Relaxed point defects in ZrNi2Si2 (I4/mmm)

Each is one defect in a periodic cell, named by the atoms that it adds and removes. Nearby atoms may have rearranged, and its site needn't be the most stable one. Unless it was free, the lattice is the bulk crystal's, which may come from another functional.

One interstitial F atom (FNi26Si26Zr13), relaxed in r2SCAN with the lattice free:
66
Lattice="-0.0011 -0.0011 9.6544 -9.4188 -1.8874 -4.826 1.8859 -9.447 -4.8262" pbc="T T T"
Ni -7.528 -9.466 -7.255
Si -7.508 -7.607 -5.997
Zr -5.643 -9.47 -4.81
Zr -1.877 -9.456 -4.825
Zr -5.634 -5.701 -4.825
Si -7.518 -7.59 -3.661
Si -3.763 -7.572 -3.651
Si -0.006 -7.564 -3.661
Si -7.404 -3.802 -3.601
Si -3.761 -3.823 -3.648
Ni -3.87 -1.902 -2.507
Ni -7.522 -9.455 -2.406
Ni -3.764 -9.455 -2.416
Ni -0.01 -9.459 -2.42
Ni -5.648 -7.557 -2.413
Ni -1.882 -7.578 -2.413
Ni -7.545 -5.688 -2.418
Ni -3.765 -5.698 -2.395
Ni 0.011 -5.693 -2.407
Ni -1.88 -3.818 -2.38
Ni -7.548 -1.905 -2.427
Ni -5.602 -3.809 -2.348
Si -2.055 -1.907 -1.295
Si -5.624 -9.426 -1.169
Si -1.888 -5.721 -1.156
Si -1.888 -9.434 -1.142
Si 1.877 -9.42 -1.14
Si -5.654 -5.696 -1.146
Si -5.665 -1.902 -1.145
Zr -7.501 -11.131 -0.063
Zr 0.036 -4.015 -0.056
Zr -7.542 -7.558 0.017
Zr -3.769 -7.564 0.019
Zr -0.003 -7.586 0.018
Zr -7.523 -3.796 0.033
Zr -3.757 -3.802 0.015
F -0.412 -1.902 0.469
Si -5.637 -9.442 1.166
Si -1.896 -9.437 1.184
Si -5.655 -5.687 1.186
Si -1.893 -5.696 1.18
Si -5.658 -1.906 1.183
Si -2.093 -1.903 1.275
Ni -3.787 -9.464 2.437
Ni 0 -9.444 2.445
Ni -5.638 -7.574 2.422
Ni -1.887 -7.57 2.429
Ni -7.54 -5.692 2.438
Ni -3.772 -5.694 2.429
Ni 0.005 -5.673 2.402
Ni -5.66 -3.803 2.417
Ni -1.901 -3.792 2.411
Ni -7.541 -1.905 2.442
Ni -3.866 -1.909 2.547
Ni 0.077 -1.905 2.651
Si -3.763 -7.577 3.672
Si -0.006 -7.533 3.66
Si -7.52 -3.802 3.671
Si -3.776 -3.828 3.686
Si -0.013 -3.835 3.687
Zr -1.886 -5.686 4.844
Zr -5.668 -1.898 4.834
Zr -1.903 -1.903 4.857
Si -0.006 -3.8 6.017
Si -0.002 -0.013 6.015
Ni -0.031 -1.905 7.236

One interstitial N atom (NNi26Si26Zr13), relaxed in r2SCAN with the lattice free:
66
Lattice="0 -0.0001 9.8295 -9.3319 -1.8663 -4.9148 1.8664 -9.3319 4.9147" pbc="T T T"
Ni -7.445 -1.868 -2.478
Si -5.591 -1.874 -1.175
Zr -7.463 -7.498 -0.004
Zr -7.441 -3.742 -0.004
Zr -3.65 -3.651 -0.004
N -1.871 -1.879 -0.004
Zr -0.092 -0.107 -0.004
Si -5.606 -9.347 1.164
Si -5.602 -5.61 1.164
Si -1.876 -5.599 1.167
Si -5.591 -1.874 1.167
Si -1.871 -1.879 1.69
Ni -7.452 -9.321 2.438
Ni -3.756 -5.636 2.438
Ni 0.007 -5.637 2.437
Ni -5.629 -3.757 2.437
Ni -3.761 -9.326 2.469
Ni -5.604 -7.478 2.454
Ni -1.883 -7.453 2.471
Ni -7.447 -5.63 2.469
Ni -7.445 -1.868 2.471
Ni -1.873 -3.85 2.582
Ni -3.842 -1.878 2.582
Ni 0.1 -1.881 2.582
Si -7.425 -11.168 3.749
Si -7.473 -7.476 3.744
Si -3.735 -7.481 3.744
Si 0 -7.491 3.74
Si -7.484 -3.75 3.74
Si -3.783 -3.788 3.75
Si 0.038 -3.791 3.75
Zr -1.777 -9.432 4.911
Zr -5.584 -9.337 4.911
Zr -5.624 -5.619 4.911
Zr -1.867 -5.641 4.911
Zr -5.633 -1.883 4.911
Zr -1.871 -1.879 4.911
Si -7.425 -11.168 6.073
Si -7.473 -7.476 6.079
Si -3.735 -7.481 6.079
Si 0 -7.491 6.082
Si -7.484 -3.75 6.082
Si -3.783 -3.788 6.073
Si 0.038 -3.791 6.073
Ni -1.873 -3.85 7.241
Ni -3.842 -1.878 7.241
Ni 0.1 -1.881 7.241
Ni -7.452 -9.321 7.384
Ni -3.761 -9.326 7.353
Ni -5.604 -7.478 7.369
Ni -1.883 -7.453 7.352
Ni -7.447 -5.63 7.353
Ni -3.756 -5.636 7.384
Ni 0.007 -5.637 7.385
Ni -5.629 -3.757 7.385
Ni -0.003 -9.24 7.496
Si -1.871 -1.879 8.132
Si -5.606 -9.347 8.658
Si -1.914 -9.3 8.664
Si -5.602 -5.61 8.658
Si -1.876 -5.599 8.655
Zr -3.745 -7.459 9.826
Zr -0.009 -7.449 9.826
Zr -0.099 -3.658 9.826
Si -1.914 -9.3 10.988
Ni -0.003 -9.24 12.156

One interstitial C atom (CNi26Si26Zr13), relaxed in r2SCAN with the lattice free:
66
Lattice="0 0 9.6506 -9.4716 -1.8685 -4.8253 1.8939 -9.3406 4.8253" pbc="T T T"
Ni -7.583 -1.883 -2.415
Si -9.463 -1.885 -1.168
Si -5.724 -1.898 -1.169
Zr -7.573 -7.508 0.005
Zr -7.593 -3.763 0.009
Zr -3.791 -3.72 0.005
Si -5.649 -9.328 1.176
Si -5.682 -5.614 1.171
Si -1.893 -5.607 1.178
Si -9.458 -1.884 1.162
Si -5.715 -1.899 1.176
Si -1.891 -1.892 1.191
Ni -7.566 -9.339 2.396
Ni -3.784 -9.343 2.416
Ni -5.696 -7.472 2.428
Ni -7.58 -5.624 2.4
Ni -3.785 -5.604 2.4
Ni -0.002 -5.618 2.395
Ni -5.668 -3.756 2.428
Ni -7.58 -1.884 2.416
Ni -3.798 -1.888 2.396
Ni 0.016 -1.905 2.4
Ni -1.895 -7.483 2.459
Ni -1.891 -3.745 2.461
Si -7.575 -7.48 3.675
Si -3.828 -7.454 3.659
Si 0 -7.498 3.652
Si -7.536 -3.773 3.659
Si 0.007 -3.765 3.677
Si -3.789 -3.747 3.675
Zr -5.706 -9.355 4.835
Zr -2.106 -9.349 4.826
Zr -5.682 -5.614 4.838
Zr -1.895 -5.643 4.833
Zr -9.258 -1.879 4.826
Zr -5.658 -1.873 4.835
Zr -1.891 -1.887 4.819
C 0.001 -9.35 5.155
Si -7.583 -7.493 6.002
Si -3.825 -7.452 6.007
Si -0.001 -7.467 6.016
Si -7.54 -3.775 6.007
Si 0.001 -3.752 6.004
Si -3.781 -3.734 6.002
Ni -3.781 -9.345 7.235
Ni -5.702 -7.475 7.237
Ni -1.908 -7.453 7.225
Ni -5.662 -3.753 7.237
Ni -1.89 -3.741 7.22
Ni -7.577 -9.365 7.285
Ni 0.001 -9.35 7.258
Ni -7.575 -5.631 7.268
Ni -3.789 -5.597 7.268
Ni -0.001 -5.614 7.286
Ni -3.787 -1.862 7.285
Ni 0.003 -1.876 7.284
Si -5.64 -9.329 8.482
Si -1.901 -9.343 8.482
Si -5.682 -5.614 8.496
Si -1.9 -5.594 8.502
Si -1.893 -1.861 8.477
Zr -0.002 -7.472 9.645
Zr -3.771 -7.465 9.66
Zr 0.002 -3.716 9.658
Si -1.906 -9.343 10.813
Ni 0.001 -9.35 11.988

One interstitial Fe atom (FeNi26Si26Zr13, net moment 2.5 μB), relaxed in r2SCAN with the lattice free:
66
Lattice="0 0 9.612 -9.5321 -1.8816 -4.806 1.9078 -9.4148 4.806" pbc="T T T"
Ni -7.592 -1.863 -2.408
Si -5.651 -1.841 -1.224
Zr -7.234 -3.767 -0.122
Zr -7.604 -7.536 -0.032
Zr -3.793 -3.762 -0.032
Si -5.717 -9.409 1.133
Si -5.682 -5.681 1.13
Si -1.907 -5.657 1.133
Si -5.697 -1.854 1.122
Si -1.914 -1.879 1.164
Ni -7.622 -9.397 2.335
Ni -3.825 -9.398 2.349
Ni -3.799 -5.668 2.349
Ni -0.003 -5.668 2.335
Ni -3.833 -1.877 2.346
Ni -5.715 -7.535 2.395
Ni -1.909 -7.53 2.395
Ni -7.604 -5.658 2.356
Ni -5.751 -3.771 2.363
Ni -1.94 -3.788 2.398
Ni -7.611 -1.889 2.358
Fe 0 -1.884 2.369
Si -7.623 -11.255 3.589
Si -7.615 -7.535 3.614
Si -3.812 -7.533 3.609
Si -0.009 -7.53 3.614
Si -7.617 -3.774 3.626
Si -3.881 -3.81 3.582
Si -0.001 -3.81 3.589
Zr -2.298 -1.884 4.684
Zr -5.698 -9.409 4.765
Zr -1.892 -9.4 4.78
Zr -5.732 -5.665 4.78
Zr -1.927 -5.656 4.765
Zr -5.739 -1.888 4.774
Ni 0 -1.884 4.902
Si -7.628 -7.544 5.938
Si -3.812 -7.533 5.932
Si 0.003 -7.521 5.938
Si -3.835 -3.796 5.928
Si -7.626 -11.221 6
Si -7.618 -3.772 5.97
Si 0.001 -3.845 6
Ni -5.722 -7.551 7.142
Ni -1.903 -7.514 7.143
Ni -7.632 -9.392 7.239
Ni -3.847 -9.402 7.176
Ni -0.033 -9.386 7.208
Ni -7.591 -5.679 7.208
Ni -3.777 -5.663 7.176
Ni 0.008 -5.673 7.239
Ni -5.699 -3.774 7.152
Ni -1.921 -3.762 7.165
Ni -3.781 -1.879 7.169
Ni 0 -1.884 7.267
Si -5.72 -9.421 8.419
Si -1.973 -9.367 8.392
Si -5.651 -5.698 8.392
Si -1.904 -5.645 8.419
Si -1.915 -1.876 8.432
Zr -3.812 -7.533 9.574
Zr -0.02 -7.529 9.58
Zr -0.004 -3.75 9.619
Zr 0.004 -0.018 9.619
Si -1.942 -9.384 10.742
Ni -0.02 -9.407 11.968
